Relaxed structures from a DFT study of an O vacancy near the interface of HfO2/SiO2 on Si0.75Ge0.25(001) strained to Si

They can include metastable forms and reference structures, such as a clean host or a free molecule. Learned potentials proposed many of the starting structures, and made any amorphous part.

A reaction's end (Ge22H6Hf33O129Si100), relaxed in r2SCAN:
290
Lattice="10.8885 0 0 0 10.8885 0 1.0626 -0.3853 38.1647" pbc="T T T"
O 2.836 2.782 0.083
O 8.303 8.152 0.127
Si 4.044 3.876 0.223
Si 9.471 9.285 0.199
Si 1.589 1.763 0.331
Si 1.994 7.072 0.295
Si 4.062 9.405 0.278
Si 7.2 6.994 0.401
Si 7.499 1.817 0.488
Si 9.138 3.587 0.485
Ge 2.822 0.072 1.543
Si 0.238 8.153 1.499
Si 8.512 0.067 1.635
Si 5.672 2.789 1.608
Si 3.067 5.522 1.638
Ge 5.582 8.196 1.627
Ge 8.299 5.405 1.733
Ge 0.061 2.771 1.765
Si 4.288 1.393 2.937
Ge 1.551 4.229 2.994
Si 9.801 6.808 2.961
Si 1.512 9.538 2.969
Ge 7.012 9.632 2.965
Si 6.909 4.109 3.133
Si 4.329 6.824 3.109
Si 9.759 1.311 3.175
Ge 8.394 8.179 4.344
Si 5.606 0.059 4.371
Si 8.338 2.732 4.427
Ge 2.925 2.755 4.354
Si 0.196 5.526 4.432
Si 2.904 8.218 4.368
Si 0.251 -0.028 4.468
Si 5.643 5.49 4.512
Si 1.58 1.387 5.799
Si 6.966 1.387 5.753
Si 4.25 4.123 5.782
Si 9.727 4.117 5.776
Si 1.558 6.873 5.755
Si 7.031 6.853 5.819
Si 9.732 9.538 5.772
Si 4.277 9.568 5.765
Ge 8.347 0.022 7.134
Ge 5.601 2.736 7.145
Si 2.957 0.063 7.161
Si 0.201 2.753 7.155
Ge 2.898 5.501 7.158
Si 8.4 5.496 7.163
Si 5.646 8.216 7.164
Ge 11.059 8.168 7.17
Si 9.726 1.392 8.521
Si 1.536 4.124 8.545
Ge 6.99 4.146 8.532
Si 4.304 6.841 8.544
Ge 1.559 9.591 8.538
Si 4.28 1.388 8.588
Si 9.708 6.821 8.597
Si 6.997 9.558 8.561
Si 5.676 0.046 9.937
Si 11.027 0.028 9.907
Ge 8.346 2.725 9.939
Si 2.938 2.813 9.903
Si 5.625 5.492 9.94
Si 11.081 5.465 9.939
Si 8.347 8.208 9.945
Ge 2.947 8.197 9.953
Si 1.538 1.419 11.138
Si 9.694 4.13 11.278
Si 1.533 6.831 11.316
Si 6.971 6.853 11.292
Si 4.362 9.572 11.293
Si 9.68 9.576 11.349
Si 6.984 1.378 11.388
Si 4.306 4.136 11.352
Ge 2.946 0.124 12.504
Ge 11.036 2.679 12.557
Ge 8.331 5.493 12.683
Si 2.955 5.554 12.674
Si 11.069 8.204 12.68
Si 8.321 0.02 12.786
Si 5.656 2.76 12.774
Ge 5.665 8.199 12.769
Ge 1.564 4.094 13.873
Si 1.631 9.609 13.868
Si 4.274 1.346 14.073
Si 9.746 1.34 14.085
Si 9.716 6.87 14.083
Si 7 4.131 14.17
Si 4.192 6.899 14.185
Ge 7.028 9.573 14.336
Si 2.621 2.51 15.222
Si 10.953 5.267 15.223
Si 0.526 0.178 15.296
Si 3.241 8.774 15.344
Si 8.737 3.017 15.354
Si 5.801 5.758 15.445
Si 5.036 10.429 15.397
Si 8.205 7.867 15.619
O 1.546 1.384 15.728
O 9.872 4.14 15.798
O 6.88 6.935 15.799
H 0.815 5.885 16.339
O 3.04 3.299 16.574
O 11.169 10.243 16.702
H 5.267 -0.03 16.807
O 8.264 2.343 16.761
O 2.457 8.648 16.813
O 5.199 5.283 16.884
H 8.224 5.16 17.002
O 8.852 7.986 17.133
H 7.651 5.389 17.403
Si 1.25 9.345 17.669
Si 2.535 3.343 18.111
O 0.985 3.885 18.191
O 10.053 5.855 18.22
Si 8.038 2.886 18.284
O 6.47 3.432 18.274
Si 5.303 4.563 18.323
O 11.196 8.216 18.342
Si 9.777 7.443 18.365
O 2.635 1.859 18.723
Si 10.347 4.321 18.729
O 3.782 4.174 18.789
O 1.925 10.226 18.846
O 7.85 1.586 19.229
O 5.893 5.565 19.462
Si 2.028 0.725 19.68
O 9.014 7.724 19.799
O 11.401 1.225 20.048
O 6.694 10.152 20.136
O 10.568 4.448 20.325
Si 7.604 0.589 20.468
O 9.132 0.138 20.829
O 2.899 0.557 21.026
Si 6.365 5.158 20.965
O 7.808 4.478 21.214
Si 10.423 0.969 21.286
Si 9.203 7.952 21.397
Hf 6.026 8.806 21.418
O 5.272 4.117 21.6
O 6.389 6.629 21.671
O 7.048 1.287 21.807
O 3.265 5.732 21.82
O 10.371 8.899 21.806
Hf 9.678 4.394 22.012
O 4.192 8.204 22.037
O 10.046 2.345 22.139
O 9.312 6.523 22.219
O 7.854 8.537 22.198
O 2.82 3.123 22.324
O 1.588 7.683 22.292
Si 3.876 4.33 22.352
O 11.175 0.25 22.526
Si 3.049 7.164 22.521
O 5.46 10.23 22.721
Hf 3.104 1.012 22.945
O 11.28 4.789 23.296
Hf 0.729 9.193 23.299
O 2.631 9.917 23.449
Hf 7.57 6.605 23.491
Hf 6.572 0.846 23.683
O 4.869 1.913 23.729
O 1.598 1.805 23.949
O 3.834 4.563 24.012
O 6.462 4.973 23.978
O 8.848 4.831 24.119
Hf 10.445 1.509 24.162
O 8.412 1.947 24.195
O 3.366 7.176 24.197
O 5.894 7.579 24.23
Hf 1.837 3.819 24.343
Hf 4.469 9.162 24.278
O 11.474 7.791 24.821
Hf 10.423 6.003 24.892
O 8.736 7.422 24.939
O 10.639 10.558 24.903
Hf 5.037 5.888 25.149
O 6.213 10.135 25.052
O 3.701 0.32 25.233
Hf 7.495 3.578 25.188
O 10.985 3.064 25.434
O 1.376 5.458 25.627
O 6.558 1.658 25.696
Hf 4.521 2.172 25.874
O 2.707 3.002 26.078
O 5.58 3.987 26.101
Hf 2.162 7.292 26.173
O 3.716 8.749 26.178
O 6.703 6.24 26.487
O 3.757 5.999 26.673
O 8.595 9.742 26.678
O 9.784 5.968 26.768
Hf 6.814 -0.268 26.914
Hf 8.297 7.559 26.936
O 1.447 0.749 27.015
O 1.282 9.093 27.029
Hf 10.515 10.384 26.957
O 7.991 3.731 27.076
Hf 3.016 10.448 27.059
O 9.915 1.421 27.186
Hf 0.939 2.69 27.327
O 4.682 0.877 27.516
O 6.484 8.796 27.713
Hf 6.507 4.894 28.061
O 1.941 6.878 28.232
O 9.976 7.926 28.168
O 7.258 1.111 28.346
O 10.384 3.887 28.364
Hf 8.873 2.465 28.537
O 2.232 3.772 28.491
O 4.897 3.657 28.63
Hf 3.379 5.447 28.66
O 8.023 6.152 28.711
Hf 9.953 5.83 28.908
O 5.223 6.371 29.011
O 2.769 9.692 29.027
O 10.615 10.309 29.04
Hf 0.835 8.488 29.138
Hf 5.589 1.858 29.362
O 0.918 1.843 29.51
Hf 5.76 8.312 29.547
O 7.296 3.443 29.563
O 5.403 10.466 29.82
O 3.722 1.486 30.059
O 11.061 6.917 30.272
O 9.272 1.855 30.434
Hf 2.35 2.947 30.366
O 2.899 5.095 30.546
O 7.379 8.192 30.523
Hf 10.894 0.467 30.748
Hf 3.598 10.341 30.679
O 9.532 4.645 30.893
O 4.398 8.45 31.049
O 0.92 9.34 31.047
O 5.845 2.483 31.398
Hf 7.922 3.222 31.552
O 1.941 0.838 31.763
O 1.047 3.668 31.816
Si 10.568 4.485 32.113
Si 7.704 8.386 32.093
O 3.494 3.36 32.233
O 7.064 4.909 32.225
Hf 11.157 7.849 32.3
O 9.874 0.071 32.439
O 2.384 7.193 32.42
O 9.164 7.823 32.36
O 7.454 9.932 32.472
Hf 2.505 5.165 32.62
Si 4.826 2.582 32.673
O 7.799 1.686 32.788
O 11.225 5.795 32.78
O 6.491 7.57 32.906
O 3.206 9.819 32.86
O 4.256 1.099 33.048
Si 8.4 0.226 33.082
O 4.715 5.923 33.097
Hf 4.047 7.932 33.117
Si 2.743 0.457 33.151
O 9.742 3.57 33.211
Si 6.365 5.918 33.24
O 5.435 3.306 34.003
O 11.19 8.708 34.087
O 1.917 0.765 34.468
O 2.427 5.175 34.583
O 8.252 0.047 34.706
O 7.177 5.821 34.654
Si 9.965 3.42 34.873
O 3.407 7.589 34.975
O 11.494 2.871 35.207
O 8.774 2.493 35.413
O 9.627 4.901 35.414
O 9.249 7.457 35.393
O 3.476 2.533 35.48
Si 5.103 2.787 35.53
Si 10.748 8.127 35.519
Si 1.944 1.952 35.583
Si 8.479 6.048 35.61
Si 2.427 6.43 35.601
Si 7.792 1.225 35.712
O 6.179 1.552 35.667
O 11.809 6.963 35.882
O 5.437 3.785 36.779
O 10.806 9.206 36.765
O 1.847 1.268 37.049
O 2.836 5.86 37.072
O 7.865 5.978 37.113
O 8.114 0.765 37.218
H 5.777 9.593 37.236
H 10.702 3.639 37.333
O 4.009 7.923 37.968

A reaction's end (Ge22H6Hf33O129Si100), relaxed in r2SCAN:
290
Lattice="10.8885 0 0 0 10.8885 0 1.0626 -0.3853 38.1647" pbc="T T T"
O 2.846 2.765 0.083
O 8.315 8.136 0.131
Si 4.051 3.864 0.226
Si 9.479 9.272 0.203
Si 1.596 1.75 0.33
Si 2.002 7.059 0.295
Si 4.074 9.389 0.282
Si 7.208 6.981 0.404
Si 7.505 1.803 0.489
Si 9.146 3.572 0.488
Ge 2.83 0.057 1.542
Si 0.247 8.139 1.5
Si 8.517 0.052 1.637
Si 5.68 2.775 1.61
Si 3.073 5.507 1.641
Ge 5.591 8.181 1.633
Ge 8.306 5.39 1.734
Ge 0.07 2.754 1.768
Si 4.298 1.374 2.939
Ge 1.561 4.21 2.999
Si 9.812 6.789 2.962
Si 1.524 9.521 2.971
Ge 7.024 9.614 2.971
Si 6.92 4.091 3.135
Si 4.339 6.805 3.112
Si 9.769 1.292 3.178
Ge 8.407 8.159 4.348
Si 5.617 0.041 4.375
Ge 2.936 2.734 4.358
Si 8.348 2.713 4.43
Si 0.206 5.507 4.435
Si 2.915 8.198 4.371
Si 5.654 5.47 4.515
Si 0.262 10.841 4.47
Si 1.593 1.364 5.803
Si 6.978 1.366 5.756
Si 4.262 4.102 5.786
Si 9.739 4.095 5.78
Si 7.046 6.828 5.824
Si 1.57 6.852 5.758
Si 4.29 9.546 5.769
Si 9.746 9.517 5.775
Ge 8.361 0.002 7.136
Ge 5.612 2.714 7.148
Si 2.97 0.039 7.168
Si 0.214 2.729 7.158
Ge 2.91 5.478 7.162
Si 8.414 5.471 7.172
Ge 11.073 8.145 7.174
Si 5.662 8.192 7.165
Si 9.741 1.368 8.526
Si 1.549 4.098 8.548
Ge 7.003 4.116 8.539
Si 4.321 6.816 8.546
Ge 1.573 9.565 8.545
Si 4.294 1.365 8.593
Si 9.728 6.795 8.604
Si 7.015 9.533 8.559
Si 5.697 0.02 9.934
Si 11.042 0.002 9.914
Ge 8.36 2.695 9.949
Si 2.947 2.787 9.91
Si 11.1 5.436 9.948
Si 5.638 5.464 9.944
Si 8.366 8.185 9.945
Ge 2.964 8.169 9.957
Si 1.55 1.393 11.15
Si 9.705 4.104 11.286
Si 1.566 6.791 11.325
Si 6.989 6.828 11.286
Si 4.378 9.554 11.288
Si 7.007 1.334 11.398
Si 4.318 4.106 11.358
Si 9.701 9.546 11.357
Ge 2.97 0.1 12.511
Ge 11.04 2.648 12.568
Si 2.983 5.519 12.705
Ge 8.344 5.477 12.687
Si 11.1 8.168 12.672
Si 8.34 -0.026 12.812
Si 5.67 2.723 12.763
Ge 5.68 8.176 12.751
Ge 1.566 4.06 13.887
Si 1.665 9.565 13.86
Si 4.297 1.325 14.084
Si 9.758 1.309 14.112
Si 7.002 4.1 14.149
Si 9.746 6.85 14.08
Si 4.244 6.888 14.196
Ge 7.03 9.509 14.349
Si 2.63 2.475 15.232
Si 10.95 5.236 15.235
Si 0.555 0.123 15.281
Si 8.724 3.005 15.351
Si 3.269 8.746 15.362
Si 5.055 10.404 15.405
Si 5.845 5.726 15.457
Si 8.241 7.821 15.63
O 1.593 1.309 15.729
O 9.853 4.125 15.811
O 7.058 6.731 15.906
H 0.813 5.858 16.349
O 3.006 3.292 16.58
O 8.172 2.371 16.744
O 11.197 10.132 16.651
H 5.296 -0.057 16.814
O 2.508 8.613 16.845
O 5.125 5.327 16.865
O 8.883 8.081 17.125
H 10.725 1.772 17.568
H 10.264 1.21 17.701
Si 1.272 9.297 17.673
Si 2.505 3.37 18.116
O 9.91 5.858 18.146
O 6.505 3.596 18.243
O 0.95 3.926 18.187
Si 8.017 2.942 18.265
Si 5.27 4.647 18.318
Si 9.761 7.46 18.352
O 11.223 8.161 18.353
O 2.602 1.888 18.737
Si 10.285 4.352 18.693
O 3.76 4.201 18.782
O 1.897 10.24 18.835
O 7.763 1.663 19.227
O 5.816 5.651 19.476
Si 2.018 0.733 19.685
O 9.006 7.747 19.788
O 11.412 1.246 20.091
O 6.658 10.197 20.127
O 10.511 4.512 20.287
Si 7.57 0.635 20.453
O 9.11 0.188 20.762
O 2.904 0.557 21.023
Si 6.334 5.212 20.956
O 7.779 4.533 21.191
Si 10.387 1.001 21.285
Si 9.186 7.985 21.386
Hf 6.003 8.849 21.413
O 5.257 4.154 21.593
O 6.367 6.675 21.678
O 7.043 1.308 21.816
O 3.244 5.761 21.814
O 10.359 8.929 21.784
Hf 9.652 4.431 21.992
O 4.173 8.236 22.041
O 10.013 2.384 22.126
O 9.292 6.56 22.219
O 7.837 8.581 22.182
O 2.815 3.144 22.313
Si 3.861 4.36 22.345
O 1.567 7.71 22.291
O 11.096 0.269 22.541
Si 3.028 7.192 22.518
O 5.427 10.269 22.721
Hf 3.105 1.034 22.939
O 11.259 4.809 23.28
Hf 0.703 9.22 23.296
O 2.6 9.948 23.448
Hf 7.55 6.635 23.487
Hf 6.559 0.868 23.69
O 4.861 1.946 23.735
O 1.578 1.822 23.922
O 3.815 4.592 24.004
O 6.445 5.002 23.973
O 8.828 4.856 24.107
Hf 10.422 1.532 24.163
O 8.394 1.971 24.197
O 3.346 7.202 24.194
O 5.875 7.606 24.233
Hf 1.819 3.837 24.327
Hf 4.447 9.187 24.276
O 11.453 7.815 24.816
Hf 10.406 6.024 24.881
O 8.719 7.447 24.936
O 10.626 10.583 24.912
O 6.204 10.154 25.048
Hf 5.02 5.912 25.145
O 3.693 0.338 25.227
Hf 7.478 3.605 25.183
O 10.976 3.086 25.427
O 1.361 5.48 25.611
O 6.545 1.678 25.7
Hf 4.509 2.193 25.877
O 2.691 3.02 26.063
O 5.564 4.009 26.093
Hf 2.143 7.311 26.167
O 3.699 8.767 26.175
O 6.691 6.256 26.483
O 3.739 6.018 26.668
O 8.581 9.761 26.681
O 9.772 5.987 26.759
Hf 6.798 -0.252 26.914
Hf 8.284 7.577 26.933
O 1.439 0.768 27.015
O 1.268 9.111 27.028
Hf 10.502 10.403 26.958
O 7.979 3.748 27.071
Hf 3.004 10.465 27.059
O 9.907 1.442 27.183
Hf 0.928 2.709 27.319
O 4.672 0.888 27.514
O 6.472 8.809 27.71
Hf 6.496 4.91 28.058
O 1.923 6.89 28.227
O 9.963 7.942 28.167
O 7.25 1.126 28.344
O 10.374 3.905 28.359
Hf 8.864 2.483 28.535
O 2.226 3.784 28.483
O 4.889 3.665 28.621
Hf 3.364 5.464 28.653
O 8.012 6.167 28.707
Hf 9.944 5.848 28.902
O 5.21 6.383 29.006
O 2.76 9.705 29.024
O 10.605 10.325 29.041
Hf 0.823 8.503 29.137
Hf 5.582 1.872 29.361
O 0.91 1.86 29.51
Hf 5.753 8.323 29.546
O 7.287 3.459 29.562
O 5.395 10.476 29.816
O 3.715 1.497 30.056
O 11.049 6.932 30.27
O 9.263 1.868 30.43
Hf 2.345 2.961 30.361
O 2.89 5.107 30.54
O 7.371 8.199 30.522
Hf 10.888 0.482 30.747
Hf 3.591 10.351 30.677
O 9.526 4.655 30.892
O 4.391 8.46 31.047
O 0.913 9.352 31.046
O 5.84 2.494 31.396
Hf 7.917 3.234 31.551
O 1.935 0.848 31.761
O 1.043 3.678 31.813
Si 10.563 4.494 32.112
Si 7.698 8.397 32.092
O 3.492 3.373 32.228
O 7.061 4.92 32.225
Hf 11.151 7.86 32.299
O 9.869 0.083 32.437
O 2.38 7.204 32.419
O 9.159 7.837 32.36
O 7.448 9.945 32.465
Hf 2.5 5.175 32.617
Si 4.821 2.592 32.671
O 7.794 1.698 32.788
O 11.22 5.805 32.778
O 6.487 7.582 32.908
O 3.201 9.828 32.858
O 4.25 1.109 33.044
Si 8.394 0.237 33.078
Si 2.738 0.467 33.148
O 4.711 5.934 33.096
Hf 4.041 7.942 33.117
O 9.742 3.577 33.211
Si 6.361 5.929 33.241
O 5.431 3.312 34.004
O 11.187 8.712 34.09
O 1.914 0.771 34.467
O 2.425 5.178 34.579
O 8.248 0.051 34.702
O 7.174 5.829 34.655
Si 9.965 3.423 34.873
O 3.403 7.592 34.975
O 11.494 2.875 35.209
O 8.775 2.494 35.413
O 9.626 4.903 35.415
O 9.248 7.459 35.396
O 3.475 2.536 35.482
Si 5.103 2.789 35.53
Si 10.747 8.127 35.521
Si 1.944 1.955 35.585
Si 8.477 6.05 35.612
Si 2.427 6.43 35.6
Si 7.792 1.227 35.711
O 6.18 1.554 35.665
O 11.808 6.962 35.882
O 5.44 3.783 36.782
O 10.809 9.201 36.77
O 1.85 1.265 37.048
O 2.838 5.855 37.068
O 7.865 5.973 37.115
O 8.116 0.761 37.215
H 5.791 9.576 37.241
H 10.709 3.624 37.336
O 4.023 7.906 37.971

A reaction's end (Ge22H6Hf33O129Si100), relaxed in r2SCAN:
290
Lattice="10.8885 0 0 0 10.8885 0 1.0626 -0.3853 38.1647" pbc="T T T"
O 2.853 2.756 0.081
O 8.323 8.125 0.13
Si 4.055 3.857 0.223
Si 9.483 9.267 0.2
Si 1.6 1.743 0.326
Si 2.007 7.054 0.291
Si 4.083 9.382 0.28
Si 7.212 6.975 0.401
Si 7.51 1.796 0.484
Si 9.153 3.564 0.485
Ge 2.837 0.049 1.538
Si 0.254 8.134 1.497
Si 8.523 0.045 1.633
Si 5.687 2.769 1.607
Si 3.078 5.5 1.636
Ge 5.599 8.174 1.633
Ge 8.313 5.382 1.73
Ge 0.077 2.747 1.766
Si 4.307 1.365 2.934
Ge 1.571 4.201 2.996
Si 9.822 6.78 2.957
Si 1.534 9.512 2.968
Ge 7.034 9.604 2.97
Si 6.93 4.081 3.133
Si 4.348 6.795 3.108
Si 9.779 1.282 3.173
Ge 8.418 8.149 4.346
Si 5.627 0.031 4.371
Ge 2.946 2.725 4.354
Si 8.36 2.702 4.425
Si 0.216 5.497 4.431
Si 2.926 8.188 4.367
Si 5.665 5.461 4.512
Si 0.273 10.831 4.467
Si 1.605 1.353 5.8
Si 6.993 1.354 5.751
Si 4.276 4.09 5.783
Si 9.752 4.082 5.775
Si 1.583 6.84 5.753
Si 7.059 6.816 5.82
Si 4.302 9.535 5.765
Si 9.758 9.505 5.773
Ge 8.374 -0.011 7.134
Ge 5.63 2.702 7.143
Si 2.984 0.027 7.162
Si 0.228 2.718 7.156
Ge 2.925 5.467 7.159
Si 8.429 5.458 7.167
Ge 0.199 8.133 7.168
Si 5.675 8.18 7.162
Si 9.757 1.354 8.523
Si 1.567 4.085 8.545
Ge 7.021 4.102 8.535
Si 4.337 6.803 8.544
Ge 1.591 9.549 8.54
Si 4.315 1.351 8.584
Si 9.745 6.78 8.597
Si 7.029 9.518 8.558
Si 5.709 0.003 9.933
Si 11.059 -0.016 9.907
Ge 8.376 2.68 9.946
Si 2.974 2.774 9.898
Si 11.12 5.427 9.944
Si 5.658 5.451 9.941
Si 8.383 8.166 9.94
Ge 2.982 8.156 9.956
Si 1.582 1.372 11.128
Si 9.726 4.091 11.278
Si 1.585 6.781 11.327
Si 7.009 6.811 11.288
Si 4.396 9.535 11.296
Si 9.72 9.523 11.349
Si 7.021 1.316 11.393
Si 4.34 4.092 11.353
Ge 2.982 0.083 12.514
Ge 11.081 2.633 12.535
Si 3.01 5.51 12.7
Ge 8.368 5.459 12.687
Si 11.119 8.157 12.679
Si 8.356 -0.053 12.795
Si 5.686 2.704 12.762
Ge 5.702 8.157 12.761
Ge 1.596 4.042 13.869
Si 1.677 9.558 13.878
Si 4.31 1.307 14.085
Si 9.801 1.282 14.053
Si 7.028 4.074 14.146
Si 9.768 6.832 14.086
Si 4.263 6.868 14.207
Ge 7.06 9.492 14.356
Si 2.644 2.464 15.231
Si 10.981 5.209 15.221
Si 0.561 0.123 15.301
Si 8.778 2.962 15.29
Si 3.291 8.742 15.364
Si 5.082 10.392 15.405
Si 5.87 5.695 15.456
Si 8.264 7.794 15.643
O 1.578 1.329 15.74
O 9.891 4.083 15.785
O 7.072 6.711 15.901
H 0.859 5.81 16.334
O 3.035 3.274 16.581
O 8.287 2.223 16.659
O 11.193 10.182 16.703
H 5.319 -0.067 16.813
O 2.519 8.644 16.843
O 5.173 5.273 16.87
O 8.898 8.025 17.147
Si 1.273 9.294 17.682
Si 2.556 3.317 18.124
O 6.556 3.47 18.142
O 9.949 5.778 18.078
Si 8.036 2.75 18.171
O 1.008 3.886 18.233
Si 5.346 4.542 18.293
Si 9.808 7.378 18.338
O 11.257 8.104 18.31
O 2.629 1.827 18.724
Si 10.32 4.282 18.659
O 3.839 4.117 18.788
O 1.879 10.199 18.884
O 7.687 1.419 19.039
O 5.957 5.519 19.445
Si 2.005 0.712 19.699
O 9.118 7.607 19.812
O 11.39 1.256 20.061
O 6.68 10.096 20.132
O 10.41 4.497 20.262
Si 7.535 0.572 20.408
H 8.566 3.132 20.436
O 9.087 0.297 20.831
O 2.871 0.562 21.048
H 8.092 2.921 20.973
Si 6.228 5.295 21.018
Si 10.417 1.042 21.314
Si 9.267 7.945 21.395
Hf 5.932 8.833 21.446
O 5.221 4.15 21.597
O 7.713 5.001 21.607
O 6.936 1.315 21.718
O 6.014 6.748 21.676
O 3.224 5.782 21.831
O 10.322 9.036 21.754
Hf 9.707 4.461 22.048
O 4.051 8.332 22.066
O 7.817 8.406 22.087
O 10.129 2.425 22.199
O 2.777 3.158 22.335
O 1.496 7.694 22.316
Si 3.824 4.372 22.367
O 9.515 6.617 22.355
O 11.15 0.303 22.549
Si 2.974 7.214 22.535
O 5.407 10.282 22.724
Hf 3.066 1.035 22.971
O 11.287 4.82 23.276
Hf 7.532 6.557 23.348
Hf 0.665 9.24 23.302
O 2.553 9.958 23.491
Hf 6.53 0.893 23.655
O 4.835 1.962 23.729
O 1.579 1.836 23.987
O 3.803 4.606 24.022
O 6.425 4.994 24.02
O 8.37 1.957 24.142
O 8.841 4.798 24.096
Hf 10.421 1.55 24.196
O 3.309 7.216 24.206
O 5.858 7.607 24.185
Hf 4.426 9.188 24.278
Hf 1.818 3.852 24.373
Hf 10.371 6.059 24.838
O 11.405 7.848 24.836
O 8.619 7.374 24.887
O 10.598 10.581 24.903
O 6.194 10.178 25.023
O 3.687 0.352 25.226
Hf 7.469 3.597 25.186
Hf 5.021 5.948 25.16
O 10.959 3.104 25.45
O 1.323 5.506 25.607
O 6.535 1.693 25.676
Hf 4.501 2.209 25.883
O 2.685 3.037 26.097
O 5.554 4.017 26.126
Hf 2.116 7.322 26.167
O 3.69 8.775 26.179
O 6.632 6.288 26.518
O 8.565 9.74 26.647
O 3.708 6.023 26.666
O 9.741 6.005 26.728
Hf 6.796 -0.248 26.888
Hf 8.256 7.562 26.893
O 1.415 0.77 27.003
O 1.26 9.122 27.029
Hf 10.48 10.39 26.953
O 7.965 3.76 27.071
Hf 2.99 10.476 27.056
O 9.876 1.433 27.166
Hf 0.913 2.709 27.34
O 4.657 0.905 27.512
O 6.44 8.839 27.704
Hf 6.469 4.909 28.064
O 9.954 7.952 28.143
O 1.903 6.901 28.229
O 7.232 1.129 28.327
O 10.351 3.91 28.35
Hf 8.844 2.483 28.526
O 2.197 3.805 28.493
O 4.863 3.676 28.646
Hf 3.348 5.479 28.655
O 7.999 6.17 28.697
Hf 9.928 5.861 28.878
O 5.191 6.395 29.012
O 2.747 9.717 29.022
O 10.585 10.333 29.035
Hf 11.691 8.509 29.132
Hf 5.566 1.868 29.362
O 0.9 1.867 29.502
Hf 5.738 8.337 29.539
O 7.27 3.454 29.558
O 5.381 10.494 29.827
O 3.696 1.503 30.055
O 11.021 6.941 30.262
O 9.249 1.868 30.421
Hf 2.336 2.973 30.36
O 2.875 5.119 30.544
O 7.357 8.208 30.516
Hf 10.874 0.488 30.742
Hf 3.573 10.359 30.677
O 9.511 4.653 30.89
O 4.378 8.47 31.044
O 0.897 9.358 31.041
O 5.828 2.492 31.396
Hf 7.904 3.237 31.546
O 1.919 0.852 31.761
O 1.031 3.68 31.812
Si 10.55 4.496 32.107
Si 7.683 8.403 32.086
O 3.482 3.38 32.226
O 7.046 4.922 32.223
Hf 11.135 7.864 32.292
O 9.857 0.085 32.431
O 2.366 7.209 32.416
O 9.143 7.844 32.358
O 7.433 9.95 32.462
Hf 2.487 5.181 32.615
Si 4.809 2.595 32.669
O 7.788 1.703 32.786
O 11.207 5.809 32.77
O 6.474 7.586 32.902
O 3.185 9.832 32.858
O 4.234 1.114 33.043
Si 8.383 0.24 33.074
Si 2.722 0.47 33.147
O 4.7 5.939 33.095
Hf 4.029 7.946 33.111
O 9.735 3.579 33.211
Si 6.35 5.934 33.238
O 5.422 3.311 34.002
O 11.177 8.711 34.087
O 1.901 0.774 34.468
O 2.414 5.181 34.578
O 8.242 0.052 34.697
O 7.165 5.835 34.651
Si 9.959 3.425 34.871
O 3.394 7.596 34.972
O 11.487 2.878 35.212
O 8.77 2.495 35.415
O 9.618 4.904 35.415
O 9.24 7.461 35.396
O 3.469 2.537 35.483
Si 5.097 2.788 35.528
Si 10.741 8.127 35.517
Si 1.937 1.957 35.585
Si 8.469 6.051 35.608
Si 2.42 6.433 35.597
Si 7.787 1.226 35.709
O 6.175 1.553 35.665
O 11.801 6.963 35.883
O 5.438 3.781 36.78
O 10.805 9.202 36.767
O 1.848 1.264 37.049
O 2.835 5.855 37.064
O 7.859 5.973 37.112
O 8.114 0.757 37.212
H 5.802 9.569 37.24
H 10.717 3.618 37.335
O 4.034 7.897 37.969
